Relaxed structures from a DFT study of the midpoint of the slip by 1/6[11-2] on (111) in a random fcc Cu0.667Zn0.333 alloy

They can include metastable forms and reference structures, such as a clean host or a free molecule. Learned potentials proposed many of the starting structures, and made any amorphous part.

The alloy (Cu48Zn24), relaxed in r2SCAN with the slip held at 50% of its length:
72
Lattice="7.7369 -4.4669 0 0 8.9338 0 -0.6447 0.3722 12.6793" pbc="T T T"
Zn 4.573 3.304 1.127
Cu 5.834 -3.338 1.188
Zn 1.93 -1.062 1.216
Cu 7.06 -1.108 1.208
Cu 3.226 1.119 1.213
Cu 5.827 1.096 1.248
Cu 0.62 1.16 1.188
Zn 1.872 3.339 1.184
Cu 7.102 3.355 1.203
Cu 0.615 5.588 1.219
Zn 3.27 5.571 1.212
Cu 4.523 -1.117 1.25
Cu 4.524 -2.594 3.315
Cu 7.071 -2.567 3.298
Cu 3.227 -0.367 3.314
Cu 5.815 -0.376 3.31
Zn 0.627 -0.307 3.289
Zn 4.502 1.834 3.304
Cu 1.911 1.885 3.31
Cu 7.092 1.863 3.323
Cu 0.615 4.081 3.308
Cu 3.211 4.067 3.312
Zn 5.786 4.14 3.325
Zn 1.923 6.27 3.313
Cu 7.086 -4.088 5.416
Zn 3.268 -1.878 5.402
Cu 5.833 -1.865 5.393
Cu 7.105 0.346 5.404
Zn 1.915 0.441 5.446
Zn 4.558 0.365 5.429
Cu 0.619 2.62 5.385
Cu 3.226 2.622 5.404
Cu 5.78 2.62 5.433
Cu 1.926 4.809 5.401
Cu 4.515 4.825 5.41
Zn 0.579 7.037 5.475
Zn 5.85 -3.337 7.485
Cu 1.934 -1.098 7.522
Cu 4.53 -1.122 7.542
Cu 7.097 -1.125 7.518
Cu 0.65 1.105 7.529
Cu 3.24 1.105 7.529
Zn 5.846 1.107 7.531
Zn 1.899 3.304 7.477
Cu 4.514 3.354 7.522
Cu 7.098 3.354 7.543
Cu 0.637 5.562 7.528
Zn 3.22 5.589 7.497
Cu 4.537 -2.609 9.605
Cu 7.102 -2.596 9.622
Cu 0.651 -0.351 9.61
Cu 3.233 -0.377 9.611
Cu 5.822 -0.403 9.633
Zn 4.502 1.82 9.639
Cu 7.086 1.838 9.628
Cu 1.911 1.858 9.588
Cu 0.619 4.082 9.627
Zn 1.889 6.364 9.601
Zn 3.194 4.082 9.681
Zn 5.856 4.097 9.67
Cu 7.078 -4.069 11.744
Zn 3.312 -1.888 11.711
Cu 5.863 -1.878 11.717
Zn 1.902 0.439 11.684
Cu 7.107 0.354 11.736
Cu 0.642 2.626 11.689
Cu 3.191 2.6 11.713
Cu 4.544 4.841 11.718
Cu 1.921 4.855 11.72
Zn 0.541 7.069 11.736
Zn 4.579 0.361 11.788
Cu 5.764 2.6 11.764

The alloy (Cu48Zn24), relaxed in r2SCAN with the slip held at 50% of its length:
72
Lattice="7.7369 -4.4669 0 0 8.9338 0 0 -0.7445 12.6757" pbc="T T T"
Cu 6.465 -3.703 1.138
Cu 7.723 -1.496 1.135
Cu 6.487 0.722 1.146
Cu 1.26 0.758 1.137
Cu 3.87 0.755 1.141
Zn 2.522 2.946 1.14
Zn 5.193 2.951 1.096
Cu 7.723 2.991 1.134
Cu 1.268 5.21 1.141
Zn 3.907 5.226 1.127
Cu 5.183 -1.488 1.158
Zn 2.585 -1.431 1.151
Cu 7.722 -3.683 3.293
Cu 3.866 -1.482 3.294
Cu 6.46 -1.491 3.284
Zn 5.154 0.724 3.269
Cu 7.733 0.732 3.311
Cu 2.561 0.774 3.29
Cu 1.262 2.957 3.304
Cu 3.863 2.955 3.297
Zn 6.437 3.031 3.33
Zn 2.561 5.151 3.288
Cu 5.16 5.238 3.293
Zn 1.263 7.49 3.284
Cu 6.476 -2.981 5.373
Zn 2.56 -0.673 5.422
Zn 5.204 -0.746 5.401
Cu 1.268 1.499 5.378
Cu 3.874 1.506 5.389
Cu 6.424 1.503 5.414
Cu 0.012 3.687 5.393
Cu 2.573 3.693 5.386
Cu 5.157 3.713 5.393
Cu 7.734 3.731 5.409
Zn 3.91 5.942 5.383
Zn 1.22 5.914 5.458
Cu 5.174 -2.235 7.519
Cu 1.298 -0.014 7.519
Cu 3.882 -0.013 7.507
Zn 6.489 -0.008 7.507
Cu 0.006 2.223 7.507
Zn 2.547 2.187 7.463
Cu 5.158 2.239 7.502
Cu 1.282 4.442 7.511
Zn 3.867 4.473 7.48
Zn 6.495 4.484 7.465
Cu 0.005 6.705 7.525
Cu 2.577 6.716 7.5
Cu 3.872 -1.49 9.587
Cu 6.462 -1.516 9.615
Cu 2.554 0.743 9.583
Zn 5.145 0.706 9.61
Cu 0.006 0.755 9.616
Cu 1.266 2.96 9.616
Zn 6.502 2.984 9.646
Cu 0 5.187 9.607
Zn 2.534 5.239 9.577
Cu 5.182 5.21 9.586
Cu 1.3 7.464 9.596
Zn 3.842 2.966 9.674
Cu 6.482 -2.987 11.71
Zn 2.539 -0.667 11.677
Cu 1.269 1.514 11.692
Cu 3.853 1.494 11.718
Cu 6.442 1.478 11.714
Cu 0.012 3.699 11.714
Cu 2.565 3.721 11.721
Cu 5.193 3.722 11.714
Cu 7.726 3.748 11.727
Zn 1.209 5.936 11.726
Zn 3.938 5.931 11.667
Zn 5.217 -0.745 11.754

The alloy (Cu48Zn24), relaxed in r2SCAN with the slip held at 50% of its length:
72
Lattice="7.7369 -4.4669 0 0 8.9338 0 0.6447 0.3722 12.6768" pbc="T T T"
Cu 5.19 -1.489 1.134
Cu 7.714 -1.491 1.113
Cu 3.87 0.75 1.117
Cu 6.478 0.731 1.138
Cu 1.272 0.762 1.113
Zn 2.511 2.963 1.117
Zn 5.196 2.959 1.058
Cu 7.73 2.985 1.142
Cu 1.258 5.211 1.141
Zn 3.908 5.212 1.12
Cu 6.476 5.23 1.121
Zn 2.586 7.486 1.135
Cu 7.735 -2.942 3.214
Cu 3.88 -0.741 3.198
Cu 6.455 -0.749 3.206
Cu 2.557 1.508 3.217
Zn 5.129 1.466 3.204
Cu 7.725 1.49 3.25
Cu 1.251 3.711 3.222
Cu 3.849 3.707 3.227
Cu 5.174 5.964 3.218
Zn 1.285 8.247 3.228
Zn 6.433 3.771 3.264
Zn 2.568 5.9 3.256
Zn 4.544 -1.873 5.342
Cu 7.119 -1.856 5.357
Cu 0.624 0.384 5.386
Zn 3.19 0.418 5.388
Zn 5.873 0.382 5.381
Cu 1.907 2.604 5.355
Cu 4.523 2.616 5.372
Cu 7.075 2.628 5.42
Cu 0.67 4.806 5.381
Cu 3.226 4.804 5.392
Cu 5.797 4.841 5.398
Zn 1.864 7.033 5.452
Zn 3.189 3.3 7.446
Zn 7.143 -3.331 7.451
Cu 3.221 -1.103 7.485
Cu 5.817 -1.115 7.495
Cu 1.944 1.099 7.498
Cu 4.526 1.099 7.48
Zn 7.14 1.108 7.497
Cu 0.654 3.337 7.491
Cu 5.796 3.357 7.496
Cu 1.928 5.559 7.501
Zn 4.512 5.598 7.466
Cu 0.647 7.825 7.513
Cu 5.828 -2.604 9.566
Cu 1.943 -0.356 9.578
Cu 4.518 -0.374 9.567
Cu 7.107 -0.4 9.596
Zn 5.788 1.824 9.593
Cu 0.653 1.87 9.598
Cu 3.2 1.86 9.559
Cu 1.908 4.075 9.601
Zn 7.148 4.102 9.628
Cu 0.645 6.303 9.597
Zn 3.18 6.356 9.564
Zn 4.485 4.084 9.657
Zn 4.584 -1.888 11.654
Cu 7.13 -1.873 11.689
Cu 0.638 0.391 11.717
Zn 3.188 0.446 11.653
Zn 5.863 0.376 11.734
Cu 1.915 2.628 11.677
Cu 4.492 2.611 11.699
Cu 7.089 2.598 11.698
Cu 0.655 4.816 11.704
Cu 3.203 4.842 11.702
Cu 5.836 4.845 11.694
Zn 1.852 7.051 11.717

The alloy (Cu48Zn24), relaxed in r2SCAN with the slip held at 50% of its length:
72
Lattice="7.7369 -4.4669 0 0 8.9338 0 -0.6447 0.3722 12.6791" pbc="T T T"
Zn 5.2 2.954 1.042
Cu 6.472 -3.706 1.09
Cu 5.186 -1.488 1.124
Zn 2.585 -1.446 1.123
Cu 6.476 0.732 1.127
Cu 1.268 0.768 1.097
Cu 3.871 0.751 1.12
Cu -0.024 2.98 1.093
Zn 2.514 2.958 1.1
Cu 1.26 5.209 1.114
Zn 3.909 5.208 1.098
Cu -0.003 7.454 1.116
Cu 5.168 -2.963 3.197
Zn 1.27 -0.681 3.209
Cu 3.875 -0.737 3.206
Cu 6.467 -0.748 3.187
Cu -0.014 1.523 3.183
Cu 2.562 1.506 3.222
Zn 5.143 1.465 3.213
Cu 1.26 3.708 3.207
Cu 3.855 3.697 3.206
Zn 6.427 3.774 3.239
Zn 2.557 5.9 3.222
Cu -0.003 5.953 3.22
Zn 3.938 -2.258 5.28
Cu 6.499 -2.237 5.265
Cu -0.03 0.023 5.334
Zn 5.222 -0.028 5.318
Cu 1.268 2.245 5.273
Cu 3.85 2.244 5.324
Cu 6.411 2.244 5.322
Cu 2.587 4.44 5.289
Cu 5.149 4.444 5.307
Cu 0.022 4.454 5.308
Zn 2.553 0.062 5.37
Zn 1.205 6.688 5.391
Zn 5.882 -3.349 7.415
Zn 1.9 3.317 7.422
Zn 3.214 5.592 7.438
Cu 1.929 -1.097 7.502
Cu 4.506 -1.116 7.491
Cu 7.09 -1.134 7.468
Cu 0.683 1.104 7.468
Cu 3.235 1.118 7.51
Zn 5.823 1.114 7.484
Cu 7.118 3.333 7.47
Cu 4.524 3.357 7.473
Cu 0.614 5.559 7.504
Cu 4.542 -2.613 9.539
Zn 1.894 6.353 9.547
Cu 7.101 -2.597 9.574
Cu 0.654 -0.351 9.563
Cu 3.23 -0.372 9.576
Cu 5.816 -0.4 9.58
Zn 4.5 1.828 9.59
Cu 7.088 1.839 9.584
Cu 1.903 1.866 9.556
Cu 0.614 4.076 9.582
Zn 3.195 4.08 9.632
Zn 5.867 4.098 9.597
Zn 3.298 -1.892 11.639
Zn 1.896 0.45 11.65
Cu 7.084 -4.075 11.692
Cu 5.839 -1.874 11.667
Zn 4.574 0.376 11.728
Cu 7.102 0.35 11.687
Cu 0.621 2.631 11.66
Cu 3.203 2.611 11.688
Cu 5.801 2.6 11.684
Cu 1.915 4.841 11.68
Cu 4.545 4.84 11.666
Zn 0.565 7.053 11.694

The alloy (Cu48Zn24), relaxed in r2SCAN with the slip held at 50% of its length:
72
Lattice="7.7369 -4.4669 0 0 8.9338 0 0 -0.7445 12.675" pbc="T T T"
Zn 5.199 2.954 1.018
Cu 6.471 -3.702 1.085
Cu 5.186 -1.486 1.117
Cu 7.717 -1.488 1.088
Zn 2.583 -1.449 1.098
Cu 3.866 0.749 1.101
Cu 6.476 0.73 1.106
Cu 1.27 0.77 1.077
Zn 2.517 2.961 1.082
Cu 7.728 2.984 1.095
Cu 1.263 5.206 1.099
Zn 3.913 5.21 1.086
Cu 5.163 -2.959 3.201
Cu 7.717 -2.941 3.182
Zn 1.273 -0.683 3.177
Cu 3.872 -0.737 3.193
Cu 6.461 -0.748 3.182
Cu 2.558 1.511 3.203
Zn 5.151 1.463 3.185
Cu 1.262 3.705 3.198
Cu 3.855 3.698 3.198
Zn 6.427 3.772 3.218
Zn 2.566 5.897 3.2
Cu 0 5.952 3.201
Cu 7.727 -4.451 5.298
Zn 3.913 -2.25 5.292
Cu 6.476 -2.235 5.28
Zn 5.205 -0.01 5.307
Zn 2.557 0.065 5.339
Cu 1.263 2.244 5.274
Cu 3.873 2.247 5.29
Cu 6.424 2.251 5.307
Cu 0.014 4.442 5.283
Cu 2.574 4.433 5.29
Cu 5.158 4.454 5.298
Zn 1.225 6.664 5.356
Zn 6.491 -3.71 7.387
Cu 2.579 -1.478 7.411
Cu 5.178 -1.49 7.43
Cu 1.283 0.718 7.416
Cu 3.89 0.732 7.406
Zn 6.498 0.758 7.394
Zn 2.543 2.91 7.363
Cu 0.005 2.972 7.401
Cu 5.153 2.987 7.401
Cu 1.287 5.187 7.405
Zn 3.864 5.222 7.389
Cu 0.007 7.457 7.4
Cu 2.561 0.745 9.527
Cu 5.175 5.213 9.534
Cu 1.283 7.472 9.542
Cu 3.865 -1.491 9.551
Cu 6.468 -1.523 9.575
Zn 5.149 0.678 9.56
Cu 7.731 0.706 9.564
Cu 0.016 0.763 9.578
Cu 1.279 2.968 9.561
Zn 3.852 2.963 9.599
Zn 6.497 3.002 9.573
Zn 2.529 5.245 9.551
Zn 2.538 -0.669 11.62
Cu 1.273 1.517 11.64
Cu 6.44 1.482 11.648
Zn 3.944 5.933 11.626
Cu 6.484 -2.991 11.664
Zn 5.219 -0.744 11.713
Cu 3.849 1.494 11.658
Cu 0.015 3.693 11.674
Cu 2.568 3.725 11.663
Cu 5.188 3.725 11.651
Cu 7.724 3.742 11.679
Zn 1.201 5.936 11.676

The alloy (Cu48Zn24), relaxed in r2SCAN with the slip held at 50% of its length:
72
Lattice="7.7369 -4.4669 0 0 8.9338 0 0.6447 0.3722 12.6765" pbc="T T T"
Zn 5.196 2.962 1.019
Cu 5.19 -1.486 1.087
Cu 7.72 -1.49 1.075
Cu 3.869 0.744 1.082
Cu 6.478 0.733 1.101
Cu 1.265 0.761 1.051
Zn 2.511 2.957 1.065
Cu 7.729 2.986 1.086
Cu 1.259 5.207 1.09
Zn 3.911 5.219 1.061
Cu 6.472 5.229 1.064
Zn 2.588 7.485 1.072
Cu 7.72 -2.945 3.159
Cu 3.876 -0.74 3.163
Cu 6.461 -0.747 3.162
Cu 2.56 1.509 3.179
Zn 5.148 1.465 3.175
Cu 7.732 1.486 3.196
Cu 1.258 3.706 3.183
Cu 3.852 3.703 3.182
Zn 6.429 3.772 3.211
Zn 2.563 5.898 3.181
Cu 5.166 5.975 3.173
Zn 1.275 8.249 3.156
Cu 6.481 -2.236 5.25
Zn 5.205 -0.005 5.29
Cu 7.745 -0.027 5.275
Zn 2.563 0.066 5.31
Cu 1.265 2.243 5.256
Cu 6.425 2.248 5.31
Cu 3.871 2.253 5.277
Cu 2.567 4.438 5.273
Cu 5.159 4.456 5.281
Cu 7.735 4.473 5.289
Zn 1.22 6.664 5.342
Zn 3.913 6.683 5.261
Zn 2.538 2.931 7.35
Zn 6.499 5.228 7.349
Cu 5.177 -1.491 7.393
Cu 7.738 -1.498 7.384
Cu 1.295 0.725 7.399
Cu 3.883 0.738 7.384
Zn 6.494 0.739 7.409
Cu 5.161 2.987 7.396
Cu 7.748 2.98 7.415
Cu 1.279 5.192 7.398
Zn 3.861 5.213 7.36
Cu 2.581 7.455 7.378
Cu 3.865 -0.752 9.439
Cu 2.543 1.486 9.449
Cu 5.176 5.936 9.44
Cu 7.748 -2.956 9.497
Cu 6.445 -0.771 9.506
Zn 5.133 1.455 9.499
Cu 7.746 1.479 9.513
Cu 1.248 3.71 9.49
Zn 6.524 3.74 9.529
Zn 2.552 5.969 9.476
Cu 1.32 8.209 9.484
Zn 3.837 3.703 9.566
Zn 4.582 -1.874 11.566
Cu 0.61 0.379 11.644
Zn 3.182 0.428 11.595
Cu 1.913 2.612 11.618
Cu 5.811 4.853 11.633
Cu 7.132 -1.866 11.655
Zn 5.891 0.395 11.695
Cu 4.508 2.605 11.677
Cu 7.091 2.607 11.666
Cu 0.666 4.81 11.663
Cu 3.212 4.848 11.667
Zn 1.846 7.047 11.667

The alloy (Cu48Zn24), relaxed in r2SCAN with the slip held at 50% of its length:
72
Lattice="7.7347 -4.4656 0 0 8.9312 0 -0.6446 0.3721 12.6735" pbc="T T T"
Zn 2.005 -1.083 1.206
Cu 4.529 -1.07 1.239
Cu 3.242 1.14 1.197
Cu 5.78 1.126 1.214
Zn 0.652 1.153 1.198
Cu 1.909 3.343 1.219
Cu 4.496 3.336 1.173
Zn 7.05 3.325 1.166
Cu 0.643 5.585 1.196
Cu 3.229 5.582 1.232
Cu 5.789 5.583 1.189
Zn 7.044 -1.082 1.269
Zn 3.21 4.032 3.242
Zn 4.56 -2.553 3.293
Cu 7.091 -2.602 3.318
Cu 0.639 -0.358 3.309
Cu 3.228 -0.346 3.331
Cu 5.798 -0.335 3.344
Cu 1.921 1.831 3.301
Cu 4.511 1.828 3.294
Cu 7.067 1.848 3.312
Cu 0.628 4.107 3.31
Zn 5.825 4.069 3.337
Zn 1.874 6.345 3.287
Cu 5.781 -1.863 5.429
Cu 1.916 0.367 5.407
Cu 4.535 0.366 5.425
Cu 7.062 0.367 5.403
Zn 3.254 2.523 5.395
Zn 0.576 2.588 5.379
Cu 5.815 2.581 5.409
Zn 1.929 4.832 5.423
Cu 4.513 4.836 5.417
Cu 7.085 4.825 5.41
Cu 0.636 7.075 5.388
Zn 3.236 -1.805 5.474
Cu 5.8 -3.347 7.5
Cu 1.934 -1.093 7.526
Cu 4.521 -1.107 7.533
Cu 7.051 -1.128 7.514
Zn 0.666 1.135 7.547
Cu 3.241 1.084 7.533
Cu 5.784 1.089 7.513
Cu 1.946 3.332 7.508
Zn 4.481 3.341 7.526
Zn 7.096 3.346 7.485
Zn 0.611 5.558 7.492
Cu 3.227 5.589 7.518
Zn 4.566 -2.582 9.598
Cu 7.101 -2.607 9.629
Cu 3.236 -0.361 9.622
Cu 5.795 -0.353 9.617
Cu 0.655 -0.347 9.635
Cu 1.971 1.84 9.617
Cu 4.509 1.837 9.618
Cu 7.077 1.849 9.605
Zn 0.644 4.023 9.599
Cu 3.23 4.078 9.628
Zn 1.945 6.36 9.594
Zn 5.822 4.071 9.68
Cu 7.095 -4.051 11.721
Cu 5.832 -1.852 11.733
Cu 1.939 0.403 11.698
Cu 4.482 0.396 11.721
Zn 7.029 0.37 11.723
Cu 0.678 2.592 11.699
Cu 3.245 2.581 11.704
Cu 5.761 2.589 11.713
Cu 4.543 4.836 11.734
Zn 0.582 7.119 11.708
Zn 3.289 -1.823 11.791
Zn 2.003 4.777 11.787

The alloy (Cu48Zn24), relaxed in r2SCAN with the slip held at 50% of its length:
72
Lattice="7.7347 -4.4656 0 0 8.9312 0 0 -0.7443 12.6759" pbc="T T T"
Cu 6.443 -3.709 1.086
Cu 6.408 0.747 1.148
Zn 1.307 0.789 1.141
Cu 3.881 0.773 1.144
Cu 2.572 2.986 1.115
Cu 5.158 2.981 1.097
Zn 7.689 2.971 1.147
Cu 1.268 5.217 1.088
Cu 3.889 5.194 1.118
Zn 2.623 -1.48 1.216
Cu 5.163 -1.474 1.184
Zn 7.703 -1.457 1.179
Zn 3.858 2.908 3.208
Zn 2.526 5.262 3.225
Cu 7.718 -3.711 3.283
Cu 6.456 -1.463 3.333
Cu 2.567 0.706 3.294
Cu 5.163 0.691 3.297
Cu 7.727 0.729 3.287
Zn 6.447 2.932 3.347
Cu 1.291 2.987 3.288
Zn 5.194 5.278 3.252
Cu 1.263 7.473 3.324
Cu 3.879 -1.461 3.357
Cu 6.419 -2.982 5.406
Cu 5.184 -0.753 5.426
Cu 7.711 -0.751 5.387
Cu 2.556 -0.744 5.409
Zn 3.9 1.405 5.38
Zn 1.216 1.472 5.354
Cu 6.468 1.455 5.403
Zn 2.576 3.721 5.383
Cu 5.155 3.721 5.393
Cu 7.724 3.715 5.402
Cu 1.287 5.96 5.37
Zn 3.876 6.007 5.455
Cu 7.69 -2.251 7.491
Cu 5.162 -2.221 7.515
Zn 1.311 0.023 7.54
Cu 3.885 -0.025 7.531
Cu 6.43 -0.027 7.506
Cu 2.588 2.215 7.481
Zn 5.129 2.223 7.506
Zn 1.258 4.436 7.465
Cu 3.87 4.468 7.486
Cu 6.441 4.467 7.48
Zn 0.014 6.695 7.471
Cu 2.581 6.726 7.511
Cu 3.882 -1.467 9.615
Cu 6.437 -1.47 9.6
Cu 0.005 0.734 9.621
Cu 2.61 0.729 9.623
Cu 5.155 0.727 9.621
Cu 7.729 0.735 9.59
Zn 1.279 2.901 9.568
Cu 3.872 2.959 9.601
Zn 2.594 5.238 9.554
Zn 5.207 5.23 9.567
Cu 1.309 7.47 9.627
Zn 6.472 2.953 9.665
Cu 6.456 -2.976 11.712
Zn 3.944 -2.932 11.749
Cu 2.597 -0.714 11.714
Cu 5.139 -0.714 11.72
Zn 7.66 -0.746 11.696
Cu 1.288 1.469 11.696
Cu 3.884 1.475 11.706
Cu 6.424 1.484 11.712
Zn 2.627 3.661 11.733
Cu 5.18 3.715 11.709
Zn 1.266 6.001 11.683
Cu 0.013 8.213 11.716

The alloy (Cu48Zn24), relaxed in r2SCAN with the slip held at 50% of its length:
72
Lattice="7.7347 -4.4656 0 0 8.9312 0 0.6446 0.3721 12.6748" pbc="T T T"
Cu 5.173 -1.452 1.135
Cu 6.411 0.744 1.128
Zn 1.305 0.781 1.132
Cu 3.883 0.768 1.113
Cu 2.577 2.97 1.1
Cu 5.144 2.973 1.097
Zn 7.674 2.955 1.13
Cu 1.279 5.217 1.096
Cu 3.886 5.226 1.128
Cu 6.439 5.213 1.113
Zn 2.625 7.477 1.146
Zn 7.709 -1.468 1.157
Zn 3.827 3.665 3.132
Cu 3.88 -0.728 3.242
Cu 6.455 -0.707 3.244
Cu 2.582 1.456 3.221
Cu 5.144 1.459 3.198
Cu 7.692 1.478 3.224
Cu 1.263 3.725 3.193
Zn 2.492 5.953 3.215
Zn 5.217 6.011 3.212
Cu 1.297 8.197 3.24
Cu 7.763 -2.964 3.261
Zn 6.476 3.717 3.284
Zn 1.832 2.563 5.337
Cu 7.055 -1.857 5.391
Zn 4.528 -1.797 5.436
Cu 0.629 0.339 5.382
Cu 3.201 0.369 5.384
Cu 5.819 0.383 5.384
Zn 4.54 2.54 5.357
Cu 7.119 2.58 5.398
Cu 0.609 4.819 5.351
Zn 3.237 4.825 5.385
Cu 5.822 4.855 5.413
Cu 1.946 7.072 5.372
Zn 1.895 5.551 7.441
Cu 7.095 -3.343 7.477
Cu 3.23 -1.09 7.494
Cu 5.809 -1.102 7.494
Zn 1.955 1.133 7.519
Cu 4.531 1.092 7.5
Cu 7.072 1.088 7.483
Cu 0.601 3.334 7.475
Cu 3.227 3.327 7.468
Zn 5.772 3.342 7.494
Cu 4.514 5.588 7.481
Zn 0.658 7.81 7.462
Zn 3.236 6.354 9.535
Zn 5.854 -2.584 9.553
Cu 4.527 -0.351 9.584
Cu 7.083 -0.358 9.581
Cu 1.95 -0.346 9.607
Cu 3.257 1.847 9.597
Cu 5.799 1.844 9.594
Cu 0.654 1.851 9.608
Zn 1.926 4.022 9.554
Cu 4.517 4.077 9.593
Cu 0.633 6.312 9.571
Zn 7.115 4.072 9.659
Cu 7.106 -1.868 11.703
Zn 4.591 -1.815 11.716
Cu 0.655 0.396 11.711
Cu 3.241 0.406 11.679
Cu 5.786 0.405 11.686
Zn 8.309 0.366 11.683
Cu 1.938 2.585 11.677
Cu 4.53 2.594 11.688
Cu 7.061 2.601 11.699
Zn 3.273 4.784 11.73
Cu 5.822 4.836 11.717
Zn 1.901 7.111 11.657

The alloy (Cu48Zn24), relaxed in r2SCAN with the slip held at 50% of its length:
72
Lattice="7.7347 -4.4656 0 0 8.9312 0 -0.6446 0.3721 12.6768" pbc="T T T"
Zn 2.623 -1.452 1.121
Cu 5.173 -1.462 1.111
Cu 6.409 0.746 1.112
Zn 1.307 0.784 1.101
Cu 3.884 0.766 1.107
Zn -0.02 3.005 1.136
Cu 2.584 2.976 1.113
Cu 5.14 2.971 1.094
Zn 7.673 2.957 1.1
Cu 1.278 5.221 1.074
Cu 3.883 5.216 1.121
Cu 6.436 5.21 1.091
Zn 5.195 -2.929 3.195
Cu 1.282 -0.718 3.214
Cu 3.878 -0.725 3.225
Cu 6.446 -0.722 3.213
Cu 0.006 1.494 3.209
Cu 2.58 1.464 3.206
Cu 5.16 1.452 3.198
Cu 1.274 3.734 3.192
Zn 3.847 3.668 3.17
Cu -0.026 5.937 3.199
Zn 2.51 5.972 3.189
Zn 6.466 3.704 3.265
Cu 6.426 -2.244 5.304
Cu 0.002 0.006 5.319
Cu 2.568 0.011 5.301
Cu 5.187 -0.029 5.319
Zn 3.93 2.139 5.317
Zn 1.24 2.223 5.272
Cu 6.474 2.193 5.302
Cu -0.033 4.442 5.268
Cu 5.147 4.453 5.333
Cu 1.268 6.731 5.274
Zn 3.863 -2.179 5.38
Zn 2.532 4.48 5.352
Cu 1.955 -1.111 7.44
Zn 7.099 3.344 7.431
Zn 0.632 5.546 7.384
Cu 5.809 -3.344 7.458
Cu 4.515 -1.09 7.495
Cu 7.047 -1.118 7.45
Zn 0.659 1.131 7.505
Cu 3.233 1.092 7.501
Cu 5.78 1.103 7.465
Cu 1.929 3.318 7.487
Zn 4.466 3.349 7.503
Cu 3.236 5.579 7.481
Zn 4.572 -2.586 9.54
Cu 7.082 1.849 9.536
Zn 0.629 4.03 9.542
Zn 1.946 6.352 9.508
Cu 7.104 -2.609 9.59
Cu 0.667 -0.352 9.572
Cu 3.231 -0.356 9.573
Cu 5.791 -0.354 9.565
Cu 1.964 1.846 9.594
Cu 4.509 1.841 9.589
Cu 3.226 4.076 9.601
Zn 5.83 4.072 9.637
Zn 0.612 7.115 11.628
Cu 7.102 -4.066 11.681
Cu 5.82 -1.867 11.684
Zn 3.301 -1.827 11.698
Cu 1.949 0.403 11.661
Cu 4.493 0.401 11.676
Zn 7.014 0.376 11.661
Cu 0.654 2.594 11.669
Cu 3.239 2.59 11.686
Cu 5.77 2.603 11.68
Zn 1.986 4.78 11.727
Cu 4.538 4.833 11.707

The alloy (Cu48Zn24), relaxed in r2SCAN with the slip held at 50% of its length:
72
Lattice="7.7347 -4.4656 0 0 8.9312 0 0 -0.7443 12.675" pbc="T T T"
Cu 6.434 -3.723 1.07
Cu 5.172 -1.457 1.09
Zn 7.711 -1.465 1.125
Zn 2.624 -1.449 1.105
Cu 6.413 0.744 1.109
Zn 1.305 0.783 1.089
Cu 3.886 0.77 1.093
Cu 2.58 2.975 1.085
Cu 5.142 2.971 1.067
Zn 7.68 2.955 1.094
Cu 1.278 5.216 1.06
Cu 3.879 5.22 1.086
Zn 3.851 3.668 3.124
Zn 5.199 -2.924 3.166
Cu 1.287 -0.723 3.206
Cu 3.878 -0.719 3.212
Cu 6.446 -0.716 3.209
Cu 0.002 1.491 3.199
Cu 2.571 1.464 3.195
Cu 5.156 1.459 3.188
Cu 7.711 1.469 3.199
Cu 1.273 3.731 3.181
Zn 6.468 3.698 3.242
Zn 2.512 5.97 3.168
Cu 7.732 -4.476 5.299
Cu 6.422 -2.226 5.293
Cu 2.563 -0.008 5.301
Cu 5.179 -0.005 5.307
Cu 7.707 -0.006 5.281
Zn 3.899 2.146 5.292
Zn 1.222 2.211 5.267
Cu 6.463 2.203 5.304
Zn 2.57 4.458 5.303
Cu 5.158 4.466 5.294
Cu 1.279 6.705 5.278
Zn 3.879 -2.173 5.35
Cu 6.456 -3.69 7.357
Cu 2.576 -1.488 7.42
Cu 5.162 -1.489 7.414
Cu 7.701 -1.489 7.377
Cu 3.878 0.701 7.432
Cu 6.421 0.704 7.402
Zn 1.313 0.755 7.441
Cu 2.598 2.966 7.378
Zn 5.134 2.976 7.409
Zn 7.731 2.98 7.384
Zn 1.247 5.186 7.376
Cu 3.876 5.222 7.372
Cu 6.447 -1.469 9.546
Cu 7.73 0.728 9.548
Zn 1.283 2.911 9.505
Zn 2.605 5.246 9.501
Zn 5.205 5.241 9.507
Cu 7.732 -3.739 9.577
Cu 3.884 -1.448 9.551
Cu 2.608 0.724 9.582
Cu 5.161 0.729 9.573
Cu 3.868 2.949 9.568
Zn 6.464 2.927 9.639
Cu 1.3 7.477 9.568
Cu 2.595 -0.71 11.649
Zn 7.664 -0.748 11.648
Cu 1.293 1.477 11.649
Zn 1.259 6 11.616
Cu 6.463 -2.984 11.662
Zn 3.946 -2.93 11.67
Cu 5.143 -0.713 11.66
Cu 3.882 1.472 11.666
Cu 6.418 1.479 11.682
Zn 2.627 3.663 11.692
Cu 5.178 3.717 11.679
Cu 0.008 8.214 11.675
